Relaxed structures from a DFT study of C on O's site next to Li on Ga's site in Ga2O3 (C2/m)

They can include metastable forms and reference structures, such as a clean host or a free molecule. Learned potentials proposed many of the starting structures, and made any amorphous part.

A periodic cell (CGa67LiO101, charge +2), relaxed in HSE06:
170
Lattice="-3.3664 -4.563 -11.2802 -1.3865 -12.168 5.6401 -10.8923 6.084 -5.6401" pbc="T T T"
Ga -13.549 -1.475 -15.266
Ga -13.52 1.602 -15.198
O -13.071 -4.542 -13.555
O -13.087 -1.513 -13.49
O -13.102 1.557 -13.397
Ga -10.177 -3.047 -12.973
Ga -10.217 -0.007 -12.937
O -9.176 -4.561 -12.691
O -9.21 -1.519 -12.67
Ga -13.4 -6.079 -12.437
Ga -13.425 -3.05 -12.382
Ga -13.434 -0.049 -12.301
O -11.523 -6.084 -11.757
O -11.527 -3.047 -11.681
O -5.371 -4.53 -11.635
O -11.551 -0.023 -11.62
O -13.584 -7.577 -11.001
O -13.575 -4.564 -11.031
O -7.425 -6.064 -10.904
O -7.446 -3.042 -10.925
O -13.596 -1.554 -10.9
Ga -11.673 -7.628 -10.368
Ga -11.656 -4.547 -10.359
Ga -11.738 -10.635 -10.229
Ga -5.529 -6.041 -10.207
Ga -5.524 -3 -10.229
Ga -11.705 -1.566 -10.225
Ga -11.691 1.414 -10.165
O -9.783 -7.607 -9.932
O -3.615 -6.012 -9.885
O -9.766 -4.561 -9.946
O -9.794 -1.543 -9.915
O -9.801 1.503 -9.904
Ga -8.803 -9.119 -9.607
Ga -8.789 -6.085 -9.648
Ga -8.781 -3.047 -9.626
Ga -8.815 -0.02 -9.618
O -11.931 -6.083 -9.26
O -12.068 -12.16 -9.075
O -12.121 -9.076 -9.083
O -5.851 -4.513 -9.068
O -12.061 -3.101 -9.101
O -5.959 -1.528 -9.082
O -5.893 -7.545 -9.036
O -12.046 -0.077 -9.033
O -12.052 2.916 -8.981
C -14.005 -6.236 -8.096
O -8.351 -0.023 -7.853
O -8.363 -12.152 -7.819
O -8.352 -9.122 -7.836
O -8.437 -6.092 -7.843
O -8.364 -3.071 -7.845
Ga -11.372 -6.136 -7.55
Ga -5.478 -10.608 -7.29
Ga -11.659 -9.142 -7.301
Ga -5.442 -7.578 -7.26
Ga -5.425 -4.538 -7.287
Ga -11.634 -3.073 -7.321
Ga -5.464 -1.502 -7.319
Ga -11.582 -0.046 -7.261
Ga -5.432 -13.633 -7.224
Ga -11.561 2.995 -7.214
O -13.288 -6.548 -7.075
O -4.44 -12.109 -7.046
O -10.638 -10.638 -7.015
O -4.463 -9.108 -6.971
O -10.614 -7.653 -6.987
O -4.447 -6.062 -6.973
O -10.652 -4.596 -6.98
O -4.411 -3.006 -7.005
O -10.615 -1.58 -7.001
O -10.587 1.47 -6.975
O -10.622 4.561 -7.044
Ga -8.69 -13.687 -6.676
Ga -8.717 -10.632 -6.677
Ga -8.684 -7.619 -6.671
Ga -8.686 -4.569 -6.675
Ga -8.689 -1.541 -6.702
Ga -8.668 1.507 -6.706
Ga -2.63 -3.22 -6.389
O -6.808 -13.689 -5.991
O -6.819 -10.61 -6
O -12.983 -9.153 -5.965
O -6.809 -7.591 -5.985
O -6.788 -4.576 -6.011
O -6.799 -1.55 -6.019
O -6.787 1.526 -6.026
O -8.871 -12.16 -5.282
O -8.881 -9.111 -5.274
O -8.878 -6.084 -5.265
O -8.86 -3.07 -5.288
O -8.834 -0.01 -5.305
O -8.851 3.054 -5.291
O -2.723 -4.668 -5.161
O -2.688 -1.671 -5.182
Ga -7.024 -12.162 -4.58
Ga -6.997 -9.119 -4.581
Ga -6.971 -6.101 -4.573
Ga -6.963 -3.058 -4.611
Ga -6.937 -0.004 -4.638
Ga -6.97 3.052 -4.612
O -5.122 -12.168 -4.434
Ga -13.167 -7.78 -4.441
Ga -4.15 -10.653 -4.301
O -11.261 -7.61 -4.319
O -11.263 -4.562 -4.318
O -5.042 -3.079 -4.27
O -11.186 -1.495 -4.296
O -4.978 -0.007 -4.344
O -11.178 1.565 -4.261
O -5.06 -9.117 -4.218
O -5.052 -6.134 -4.219
O -4.942 -15.071 -4.135
Ga -3.952 -13.527 -3.985
Ga -10.228 -9.123 -3.989
Ga -10.259 -6.085 -4.006
Ga -10.231 -3.044 -4.034
Ga -10.185 0.033 -4.033
Ga -4.019 -7.626 -3.928
Ga -4.107 -4.609 -3.898
Ga -4.085 -1.56 -3.922
O -7.245 -1.521 -3.479
O -7.254 1.513 -3.469
O -7.335 -10.63 -3.442
O -7.313 -7.616 -3.413
O -7.277 -4.573 -3.436
O -3.399 -11.085 -2.584
O -9.761 -3.065 -2.27
O -9.779 -9.121 -2.218
O -9.799 -6.084 -2.231
O -3.579 -4.561 -2.158
O -3.56 -1.514 -2.177
O -3.569 1.53 -2.203
O -3.59 -7.641 -2.138
Ga -6.822 -10.686 -1.683
Ga -6.819 -7.627 -1.651
Ga -6.81 -4.574 -1.666
Ga -6.784 -1.523 -1.716
O -5.846 -12.19 -1.487
O -5.796 -9.164 -1.39
O -12.02 -4.552 -1.39
O -5.818 -3.049 -1.383
O -5.833 -6.1 -1.35
Ga -10.082 -7.602 -1.054
Ga -10.096 -4.56 -1.075
Ga -3.924 -6.055 -1.01
Ga -3.916 -3.028 -1.007
Ga -3.912 0.021 -1.019
Ga -3.993 -9.002 -0.816
Li -4.407 -12.185 -0.405
O -2.088 -9.178 -0.374
O -8.183 -7.603 -0.376
O -8.18 -4.569 -0.394
O -2.042 -6.086 -0.334
O -2.025 -3.026 -0.313
O -4.067 -10.535 0.432
O -4.106 -7.54 0.447
O -10.243 -6.061 0.363
O -4.084 -4.539 0.39
Ga -2.191 -7.499 1.106
Ga -2.2 -4.497 1.086
Ga -2.277 -10.485 1.193
O -6.437 -9.098 1.35
O -6.464 -6.052 1.387
Ga -5.472 -10.616 1.692
Ga -5.496 -7.569 1.713
O -2.522 -12.172 2.106
O -2.555 -6.007 2.227
O -2.545 -9.002 2.277
Ga -2.092 -12.167 3.949

A periodic cell (CGa67LiO101, charge +2), relaxed in DD-r2SCAN (26.5% exact exchange):
170
Lattice="-3.3153 -4.5262 -11.2031 -1.3831 -12.0698 5.6015 -10.7797 6.0349 -5.6015" pbc="T T T"
Ga -13.395 -1.468 -15.167
Ga -13.369 1.584 -15.102
O -12.922 -4.51 -13.463
O -12.937 -1.504 -13.405
O -12.954 1.541 -13.315
Ga -10.069 -3.026 -12.889
Ga -10.107 -0.011 -12.855
O -9.103 -1.511 -12.592
Ga -13.258 -6.033 -12.349
Ga -13.28 -3.027 -12.3
Ga -13.289 -0.051 -12.224
O -11.397 -6.039 -11.671
O -5.301 -4.496 -11.558
O -11.402 -3.025 -11.6
O -11.424 -0.025 -11.544
O -13.434 -4.531 -10.954
O -13.447 -7.516 -10.923
O -7.364 -3.021 -10.86
O -7.344 -6.018 -10.841
O -13.456 -1.545 -10.836
Ga -11.553 -7.567 -10.295
Ga -11.537 -4.514 -10.285
Ga -11.616 -10.551 -10.166
Ga -5.46 -2.98 -10.166
Ga -11.582 -1.557 -10.163
Ga -5.467 -5.997 -10.146
Ga -11.571 1.401 -10.104
O -9.68 -7.547 -9.866
O -9.663 -4.527 -9.879
O -3.571 -5.968 -9.822
O -9.691 -1.533 -9.85
O -9.698 1.489 -9.842
Ga -8.688 -6.038 -9.586
Ga -8.679 -3.024 -9.565
Ga -8.715 -0.021 -9.558
Ga -8.703 -9.048 -9.547
O -11.817 -6.036 -9.188
O -11.953 -12.063 -9.019
O -12.005 -9.004 -9.023
O -5.834 -7.49 -8.982
O -5.795 -4.482 -9.013
O -11.943 -3.078 -9.041
O -5.901 -1.52 -9.027
O -11.929 -0.08 -8.978
O -11.932 2.892 -8.93
C -13.868 -6.174 -8.018
O -8.265 -12.057 -7.775
O -8.254 -9.053 -7.789
O -8.337 -6.045 -7.796
O -8.267 -3.047 -7.796
O -8.254 -0.023 -7.805
Ga -11.261 -6.086 -7.489
Ga -11.541 -9.073 -7.255
Ga -11.516 -3.046 -7.274
Ga -5.411 -1.496 -7.275
Ga -5.376 -13.526 -7.182
Ga -5.424 -10.527 -7.248
Ga -5.387 -7.522 -7.219
Ga -5.374 -4.507 -7.245
Ga -11.469 -0.045 -7.219
Ga -11.448 2.97 -7.176
O -4.389 -12.014 -7.001
O -10.525 -10.558 -6.976
O -13.152 -6.465 -6.991
O -4.364 -2.987 -6.967
O -10.502 -1.565 -6.96
O -10.512 4.523 -7.006
O -4.411 -9.039 -6.933
O -10.5 -7.597 -6.948
O -4.396 -6.017 -6.936
O -10.536 -4.556 -6.937
O -10.477 1.458 -6.938
Ga -8.597 -1.529 -6.659
Ga -8.577 1.495 -6.666
Ga -8.598 -13.58 -6.637
Ga -8.624 -10.551 -6.638
Ga -8.59 -7.561 -6.632
Ga -8.594 -4.534 -6.633
Ga -2.599 -3.195 -6.359
O -6.735 -13.581 -5.952
O -6.745 -10.529 -5.961
O -6.716 -4.543 -5.97
O -6.726 -1.539 -5.978
O -6.714 1.513 -5.988
O -12.853 -9.081 -5.933
O -6.735 -7.534 -5.948
O -8.786 -12.065 -5.256
O -8.774 -3.047 -5.258
O -8.748 -0.012 -5.275
O -8.766 3.026 -5.265
O -8.794 -9.041 -5.248
O -8.791 -6.038 -5.239
O -2.664 -1.665 -5.157
O -2.696 -4.633 -5.139
Ga -6.956 -12.067 -4.555
Ga -6.93 -9.047 -4.556
Ga -6.897 -3.035 -4.583
Ga -6.871 -0.006 -4.61
Ga -6.903 3.025 -4.587
Ga -6.904 -6.053 -4.549
O -5.071 -12.072 -4.397
Ga -13.041 -7.717 -4.426
Ga -4.108 -10.565 -4.268
O -11.152 -7.549 -4.298
O -11.154 -4.53 -4.292
O -11.079 -1.488 -4.267
O -4.933 -0.008 -4.317
O -5.015 -9.04 -4.196
O -5.005 -6.085 -4.195
O -4.997 -3.057 -4.244
O -11.071 1.546 -4.235
O -4.898 -14.952 -4.108
Ga -3.913 -13.42 -3.952
Ga -10.125 -9.05 -3.969
Ga -10.151 -6.039 -3.983
Ga -10.127 -3.024 -4.007
Ga -10.081 0.028 -4.007
Ga -3.975 -7.564 -3.909
Ga -4.061 -4.573 -3.879
Ga -4.043 -1.549 -3.903
O -7.185 -1.511 -3.457
O -7.272 -10.548 -3.425
O -7.253 -7.555 -3.396
O -7.217 -4.538 -3.416
O -7.193 1.499 -3.449
O -3.377 -10.978 -2.552
O -9.665 -3.043 -2.254
O -9.68 -9.048 -2.211
O -9.698 -6.037 -2.221
O -3.538 -4.528 -2.152
O -3.518 -1.505 -2.171
O -3.527 1.513 -2.197
O -3.549 -7.583 -2.133
Ga -6.763 -10.603 -1.678
Ga -6.754 -4.541 -1.659
Ga -6.728 -1.514 -1.705
Ga -6.763 -7.569 -1.647
O -5.791 -12.097 -1.486
O -5.744 -9.092 -1.391
O -11.906 -4.519 -1.389
O -5.764 -3.028 -1.38
O -5.756 -0.001 -1.408
O -5.779 -6.055 -1.349
Ga -9.989 -7.542 -1.053
Ga -10.003 -4.527 -1.069
Ga -3.889 -6.011 -1.01
Ga -3.879 -3.007 -1.007
Ga -3.876 0.017 -1.019
Ga -3.955 -8.94 -0.829
Li -4.368 -12.09 -0.403
O -2.067 -9.102 -0.373
O -8.109 -7.542 -0.376
O -8.107 -4.534 -0.39
O -2.024 -6.038 -0.335
O -2.007 -3.004 -0.316
O -4.036 -10.45 0.419
O -4.075 -7.484 0.428
O -10.156 -6.014 0.351
O -4.053 -4.506 0.376
Ga -2.18 -7.447 1.088
Ga -2.187 -4.468 1.07
Ga -2.263 -10.406 1.175
O -6.387 -9.026 1.337
O -6.413 -6.005 1.374
Ga -5.424 -10.531 1.672
Ga -5.443 -7.51 1.692
O -2.514 -12.077 2.083
O -2.546 -5.964 2.204
O -2.534 -8.935 2.255
Ga -2.09 -12.071 3.912

A periodic cell (CGa67LiO101, charge +2), relaxed in r2SCAN:
170
Lattice="-3.3555 -4.5596 -11.2827 -1.3864 -12.1589 5.6413 -10.8701 6.0794 -5.6413" pbc="T T T"
Ga -13.518 -1.477 -15.273
Ga -13.491 1.599 -15.208
O -13.03 -4.543 -13.559
O -13.045 -1.515 -13.499
O -13.062 1.553 -13.409
Ga -10.163 -3.048 -12.983
Ga -10.202 -0.011 -12.949
O -9.19 -1.521 -12.684
Ga -13.377 -6.078 -12.439
Ga -13.399 -3.049 -12.39
Ga -13.408 -0.05 -12.311
O -11.499 -6.083 -11.751
O -11.504 -3.047 -11.681
O -5.358 -4.53 -11.637
O -11.527 -0.026 -11.624
O -13.565 -7.572 -11.004
O -13.553 -4.565 -11.035
O -7.415 -6.062 -10.919
O -7.436 -3.043 -10.939
O -13.575 -1.557 -10.916
Ga -11.656 -7.622 -10.368
Ga -11.639 -4.547 -10.359
Ga -11.719 -10.63 -10.237
Ga -5.522 -6.042 -10.216
Ga -5.515 -3.001 -10.237
Ga -11.685 -1.567 -10.234
Ga -11.674 1.413 -10.174
O -9.77 -7.602 -9.931
O -3.611 -6.011 -9.889
O -9.752 -4.561 -9.944
O -9.779 -1.544 -9.918
O -9.786 1.5 -9.91
Ga -8.768 -6.083 -9.652
Ga -8.783 -9.114 -9.612
Ga -8.759 -3.047 -9.631
Ga -8.795 -0.022 -9.623
O -11.932 -6.08 -9.252
O -12.065 -12.153 -9.084
O -12.119 -9.07 -9.088
O -5.86 -4.515 -9.076
O -12.057 -3.101 -9.107
O -5.969 -1.531 -9.091
O -5.901 -7.545 -9.046
O -12.043 -0.079 -9.042
O -12.047 2.913 -8.992
C -13.977 -6.219 -8.083
O -8.332 -3.07 -7.851
O -8.319 -0.024 -7.86
O -8.331 -12.146 -7.83
O -8.32 -9.119 -7.844
O -8.404 -6.089 -7.849
Ga -11.351 -6.13 -7.544
Ga -5.475 -10.605 -7.301
Ga -11.642 -9.139 -7.311
Ga -5.438 -7.578 -7.272
Ga -5.424 -4.539 -7.298
Ga -11.616 -3.068 -7.329
Ga -5.462 -1.504 -7.329
Ga -11.567 -0.046 -7.273
Ga -5.427 -13.626 -7.234
Ga -11.545 2.992 -7.228
O -4.432 -12.103 -7.057
O -10.601 4.556 -7.058
O -10.617 -10.635 -7.027
O -4.455 -9.106 -6.983
O -10.592 -7.653 -6.995
O -13.263 -6.524 -7.047
O -4.439 -6.062 -6.987
O -10.626 -4.588 -6.985
O -4.408 -3.007 -7.018
O -10.593 -1.577 -7.013
O -10.567 1.469 -6.989
Ga -8.674 -13.68 -6.686
Ga -8.701 -10.628 -6.686
Ga -8.665 -7.617 -6.679
Ga -8.668 -4.567 -6.681
Ga -8.673 -1.541 -6.707
Ga -8.652 1.505 -6.714
Ga -2.627 -3.215 -6.407
O -6.797 -13.68 -5.994
O -6.806 -10.607 -6.001
O -12.958 -9.148 -5.97
O -6.794 -7.59 -5.987
O -6.774 -4.576 -6.01
O -6.785 -1.55 -6.018
O -6.773 1.523 -6.028
O -8.862 -12.154 -5.296
O -8.87 -9.108 -5.287
O -8.865 -6.082 -5.277
O -8.848 -3.068 -5.298
O -8.823 -0.012 -5.315
O -8.841 3.048 -5.305
O -2.724 -4.667 -5.178
O -2.69 -1.671 -5.197
Ga -7.016 -12.156 -4.587
Ga -6.99 -9.115 -4.586
Ga -6.962 -6.098 -4.579
Ga -6.955 -3.057 -4.614
Ga -6.929 -0.007 -4.642
Ga -6.961 3.047 -4.619
Ga -13.148 -7.773 -4.454
O -5.116 -12.165 -4.431
Ga -4.149 -10.645 -4.302
O -11.244 -7.605 -4.326
O -11.246 -4.563 -4.32
O -5.04 -3.079 -4.272
O -11.169 -1.498 -4.296
O -4.976 -0.009 -4.349
O -11.162 1.559 -4.261
O -5.061 -9.108 -4.22
O -5.048 -6.131 -4.223
O -4.941 -15.061 -4.138
Ga -3.943 -13.519 -3.968
Ga -10.209 -9.118 -3.995
Ga -10.236 -6.083 -4.008
Ga -10.21 -3.046 -4.034
Ga -10.165 0.029 -4.034
Ga -4.009 -7.621 -3.935
Ga -4.097 -4.607 -3.904
Ga -4.077 -1.56 -3.928
O -7.255 -1.522 -3.481
O -7.263 1.51 -3.474
O -7.343 -10.626 -3.449
O -7.322 -7.612 -3.419
O -7.285 -4.572 -3.44
O -3.401 -11.056 -2.572
O -9.732 -3.065 -2.271
O -9.748 -9.115 -2.226
O -9.766 -6.081 -2.236
O -3.559 -4.562 -2.166
O -3.539 -1.516 -2.185
O -3.548 1.524 -2.212
O -3.569 -7.64 -2.147
Ga -6.817 -10.683 -1.692
Ga -6.815 -7.625 -1.66
Ga -6.807 -4.574 -1.673
Ga -6.782 -1.525 -1.72
O -5.834 -12.186 -1.503
O -5.79 -9.161 -1.404
O -5.825 -6.1 -1.36
O -12 -4.552 -1.4
O -5.81 -3.05 -1.391
O -5.802 -0.001 -1.42
Ga -10.067 -7.598 -1.061
Ga -10.082 -4.56 -1.077
Ga -3.92 -6.056 -1.017
Ga -3.911 -3.029 -1.015
Ga -3.908 0.017 -1.027
Ga -3.987 -9.008 -0.836
Li -4.393 -12.181 -0.419
O -2.082 -9.169 -0.373
O -8.17 -7.599 -0.376
O -8.168 -4.569 -0.391
O -2.039 -6.081 -0.335
O -2.023 -3.026 -0.315
O -4.066 -10.533 0.417
O -4.106 -7.539 0.43
O -10.234 -6.06 0.351
O -4.085 -4.539 0.377
Ga -2.195 -7.503 1.098
Ga -2.202 -4.501 1.079
Ga -2.279 -10.484 1.185
O -6.433 -9.094 1.347
O -6.46 -6.05 1.386
Ga -5.462 -10.61 1.686
Ga -5.484 -7.566 1.707
O -2.541 -12.166 2.1
O -2.573 -6.009 2.22
O -2.561 -9.002 2.272
Ga -2.101 -12.16 3.94
